Relaxed point defects in Ba4HfO6 (R-3c)

Each is one defect in a periodic cell, named by the atoms that it adds and removes. Nearby atoms may have rearranged, and its site needn't be the most stable one. Unless it was free, the lattice is the bulk crystal's, which may come from another functional.

Sb in place of one Hf atom (Ba24Hf5O36Sb, charge +1), relaxed in r2SCAN:
66
Lattice="5.1954 8.9987 0 10.3908 0 0 0 0 -12.9094" pbc="T T T"
O 9.368 4.605 -11.971
O 12.106 5.806 -11.972
O 9.701 7.581 -11.974
Ba 5.192 3.001 -11.845
Ba 11.847 3.019 -11.823
Ba 7.094 6.226 -11.822
Ba 12.242 8.748 -11.822
O 1.657 0.149 -11.74
O 9.434 1.359 -11.74
O 4.501 7.487 -11.741
Hf 10.391 5.999 -10.745
O 6.24 1.625 -9.854
O 3.48 2.783 -9.852
O 5.863 4.592 -9.852
Ba 8.519 3.25 -9.658
Ba 13.698 5.751 -9.658
Ba 5.195 8.996 -9.661
Ba 8.951 8.997 -9.66
O 11.089 4.427 -9.523
O 8.681 6.177 -9.523
O 11.4 7.392 -9.524
Hf 5.195 2.999 -8.625
O 9.705 1.572 -7.687
O 14.566 7.615 -7.685
O 6.9 8.803 -7.686
Ba 7.071 0.25 -7.53
Ba 1.878 2.751 -7.526
Ba 6.639 5.991 -7.526
Ba 10.39 6.001 -7.513
O 4.521 1.418 -7.403
O 6.903 3.204 -7.401
O 4.165 4.375 -7.402
Hf 0 -0.001 -6.456
O 11.423 4.624 -5.507
O 8.68 5.796 -5.505
O 11.066 7.58 -5.507
Ba 5.192 2.994 -5.394
Ba 8.951 3.009 -5.386
Ba 13.708 6.248 -5.381
Ba 8.518 8.75 -5.381
O 8.687 0.196 -5.224
O 1.019 1.38 -5.223
O 5.882 7.427 -5.222
Hf 10.391 5.999 -4.285
O 4.186 1.604 -3.383
O 6.906 2.819 -3.385
O 4.496 4.569 -3.387
Ba 1.886 3.246 -3.251
Ba 10.39 0 -3.244
Ba 7.063 5.748 -3.248
Ba 11.832 8.997 -3.249
O 9.721 4.406 -3.057
O 12.106 6.214 -3.057
O 9.344 7.372 -3.056
Hf 5.196 3 -2.164
O 11.086 1.51 -1.165
O 6.153 7.638 -1.166
O 13.928 8.847 -1.166
Ba 3.343 0.251 -1.085
Ba 8.497 2.771 -1.086
Ba 3.743 5.978 -1.089
Ba 10.391 5.997 -1.066
O 5.886 1.417 -0.937
O 3.48 3.192 -0.939
O 6.22 4.39 -0.937
Sb 5.195 8.998 0.001

Sb in place of one Hf atom (Ba24Hf5O36Sb, charge -1), loosely relaxed in r2SCAN:
66
Lattice="5.1954 8.9987 0 10.3908 0 0 0 0 -12.9094" pbc="T T T"
Sb 0.001 -0.001 -12.745
O 9.373 4.608 -11.991
O 12.102 5.81 -11.993
O 9.702 7.578 -11.994
Ba 11.84 3.039 -11.903
Ba 7.111 6.22 -11.906
Ba 12.23 8.736 -11.902
Ba 5.195 3.004 -11.801
O 1.723 0.237 -11.578
O 9.326 1.371 -11.571
O 4.545 7.385 -11.574
Hf 10.391 6 -10.776
O 6.204 1.617 -9.787
O 3.491 2.815 -9.786
O 5.887 4.566 -9.785
Ba 3.765 0.003 -9.654
Ba 8.512 3.257 -9.651
Ba 13.699 5.74 -9.651
Ba 5.198 8.993 -9.557
O 11.073 4.42 -9.548
O 8.683 6.199 -9.549
O 11.417 7.382 -9.548
Hf 5.196 3 -8.566
O 9.708 1.582 -7.617
Ba 10.389 6.001 -7.555
O 14.556 7.612 -7.613
O 6.909 8.799 -7.613
Ba 7.089 0.244 -7.504
Ba 1.863 2.743 -7.504
Ba 6.635 6.011 -7.505
O 4.511 1.416 -7.34
O 6.911 3.197 -7.339
O 4.167 4.384 -7.337
Hf 0 0.001 -6.331
O 11.366 4.584 -5.598
O 8.674 5.864 -5.596
O 11.129 7.551 -5.598
Ba 5.195 2.993 -5.337
Ba 8.945 3.005 -5.344
Ba 13.712 6.242 -5.338
Ba 8.515 8.755 -5.336
O 8.699 0.209 -5.156
O 1.024 1.366 -5.156
O 5.863 7.429 -5.157
Hf 10.391 6 -4.345
O 4.547 4.59 -3.353
O 4.145 1.64 -3.349
O 6.9 2.772 -3.35
Ba 1.897 3.282 -3.269
Ba 7.091 5.728 -3.262
Ba 11.795 8.996 -3.273
O 9.621 4.485 -3.135
O 12.088 6.091 -3.134
O 9.464 7.424 -3.133
Ba 5.198 8.997 -2.993
Hf 5.196 3.002 -2.113
O 11.073 2.023 -1.395
O 6.603 7.4 -1.391
O 13.489 8.583 -1.398
Ba 3.314 0.245 -1.102
Ba 8.513 2.746 -1.099
Ba 3.754 6.007 -1.1
Ba 10.388 5.996 -1.122
O 5.832 1.424 -0.883
O 3.514 3.239 -0.883
O 6.244 4.343 -0.883

Sb in place of one Hf atom (Ba64Hf15O96Sb, atomic moments summing to 0.8 μB), relaxed in r2SCAN:
176
Lattice="-10.3908 5.9991 8.6063 -10.3908 -5.9991 -8.6063 0 -11.9983 8.6063" pbc="T T T"
Ba -10.39 -6 -5.377
Hf -5.195 -2.999 -4.301
O -11.413 -7.381 -3.38
O -8.682 -6.193 -3.379
O -11.078 -4.425 -3.381
Ba -8.946 -8.998 -3.227
Ba -13.712 -5.752 -3.227
Ba -8.516 -3.248 -3.227
O -11.41 -10.615 -3.071
O -5.883 -4.576 -3.072
O -13.878 -2.808 -3.072
Hf -10.391 -5.999 -2.152
O -6.903 -9.196 -1.226
O -14.903 -7.421 -1.225
O -9.368 -1.382 -1.226
Ba -10.387 -12.001 -1.075
Ba -12.268 -8.748 -1.075
Ba -7.071 -6.251 -1.075
Ba -15.589 -3.004 -1.075
Ba -11.832 -3 -1.076
Ba -5.196 -2.996 -1.075
O -9.704 -7.577 -0.924
O -12.101 -5.805 -0.925
O -9.367 -4.616 -0.925
Hf -5.195 -8.999 0.002
Hf -10.391 0 0.002
Sb 0.001 0 0.001
O -11.415 -13.373 0.925
O -8.679 -12.192 0.931
O -11.076 -10.416 0.924
O -16.609 -4.385 0.93
O -6.225 -4.384 0.925
O -13.873 -3.199 0.926
O -3.493 -3.2 0.926
O -16.265 -1.426 0.924
O -5.884 -1.423 0.929
Ba -8.943 -14.984 1.082
Ba -13.71 -11.749 1.078
Ba -8.515 -9.247 1.075
Ba -14.141 -6 1.076
Ba -10.391 -5.999 1.077
Ba -3.753 -5.998 1.078
Ba -18.897 -2.76 1.081
Ba -8.516 -2.751 1.075
Ba -13.71 -0.251 1.077
Ba -3.333 -0.252 1.081
O -5.882 -10.576 1.228
O -13.877 -8.805 1.228
O -16.608 -7.616 1.23
O -6.217 -7.615 1.228
O -11.078 -1.579 1.227
O -8.682 0.194 1.229
O -11.457 -16.567 1.266
O -0.706 -1.642 1.267
O -19.009 0.21 1.265
Hf -10.394 -11.993 2.153
Hf -15.581 -3 2.153
Hf -5.199 -3.005 2.153
O -6.904 -15.189 3.081
O -14.901 -13.418 3.08
O -9.368 -7.382 3.077
O -12.1 -6.195 3.077
O -1.71 -6.196 3.079
O -20.092 -4.425 3.082
O -9.706 -4.421 3.078
O -14.563 1.615 3.079
O -4.177 1.614 3.081
Ba -12.272 -14.734 3.24
Ba -7.071 -12.248 3.23
Ba -15.584 -9 3.229
Ba -11.831 -8.995 3.227
Ba -5.196 -8.998 3.229
Ba -17.462 -5.749 3.229
Ba -7.077 -5.749 3.228
Ba -12.265 -3.254 3.229
Ba -1.885 -3.261 3.241
Ba -17.015 -0.004 3.24
Ba -10.392 -0.002 3.229
Ba -6.639 -0.001 3.228
O -9.702 -13.571 3.379
O -12.102 -11.795 3.38
O -9.367 -10.611 3.379
O -14.896 -4.579 3.38
O -4.515 -4.582 3.381
O -17.293 -2.809 3.377
O -6.909 -2.807 3.379
O -14.556 -1.619 3.38
O -4.177 -1.617 3.378
Hf -10.391 -5.999 4.304
Hf 0 -6 4.305
Hf -5.196 2.999 4.306
O -16.605 -10.381 5.23
O -6.226 -10.38 5.228
O -13.873 -9.192 5.23
O -3.489 -9.19 5.231
O -16.269 -7.418 5.227
O -5.885 -7.42 5.229
O -11.415 -1.387 5.23
O -8.679 -0.201 5.229
O -11.079 1.572 5.229
Ba -14.142 -11.999 5.381
Ba -10.391 -11.998 5.38
Ba -3.765 -11.994 5.369
Ba -18.897 -8.741 5.369
Ba -8.517 -8.744 5.38
Ba -13.706 -6.25 5.38
Ba -3.32 -6.247 5.38
Ba -15.587 -3 5.38
Ba -8.951 -3.003 5.381
Ba -5.196 -2.999 5.38
Ba -13.711 0.249 5.38
Ba -8.512 2.737 5.368
O -16.606 -13.615 5.532
O -6.217 -13.612 5.531
O -11.076 -7.578 5.531
O -0.688 -7.576 5.531
O -19.07 -5.806 5.531
O -8.682 -5.803 5.531
O -11.414 -4.617 5.532
O -5.884 1.42 5.53
O -13.878 3.192 5.53
Hf -15.584 -8.994 6.456
Hf -5.201 -8.998 6.456
Hf -10.388 -0.004 6.456
O -1.762 -12.205 7.35
O -9.332 4.576 7.349
O -12.1 -12.193 7.381
O -20.081 -10.37 7.352
O -9.705 -10.42 7.382
O -14.564 -4.384 7.381
O -4.174 -4.383 7.381
O -6.905 -3.195 7.382
O -14.899 -1.422 7.381
Ba -17.449 -11.743 7.531
Ba -7.071 -11.748 7.534
Ba -12.267 -9.248 7.534
Ba -1.888 -9.24 7.531
Ba -17.029 -6.001 7.533
Ba -10.391 -5.999 7.531
Ba -6.639 -6 7.533
Ba -12.267 -2.751 7.534
Ba -7.072 -0.25 7.534
Ba -11.836 2.985 7.531
O -14.898 -10.577 7.68
O -4.516 -10.573 7.683
O -17.292 -8.799 7.682
O -6.909 -8.801 7.683
O -14.559 -7.615 7.684
O -4.172 -7.614 7.679
O -9.705 -1.581 7.685
O -12.102 0.194 7.679
O -9.366 1.377 7.682
Hf -5.196 -3 8.608
O -11.414 -7.383 9.533
O -8.681 -6.194 9.533
O -11.078 -4.422 9.532
Ba -15.589 -9.003 9.685
Ba -8.949 -8.999 9.685
Ba -5.19 -8.999 9.685
Ba -13.711 -5.749 9.684
Ba -8.514 -3.25 9.684
Ba -10.393 0.004 9.685
O -11.414 -10.617 9.836
O -5.88 -4.578 9.835
O -13.878 -2.804 9.836
Hf -10.391 -5.999 10.758
O -6.905 -9.192 11.683
O -14.899 -7.422 11.683
O -9.37 -1.385 11.682
Ba -12.267 -8.75 11.837
Ba -7.072 -6.249 11.839
Ba -11.835 -3.001 11.837
O -9.705 -7.575 11.988
O -12.099 -5.805 11.987
O -9.369 -4.618 11.988
Ba -10.391 -5.999 13.984
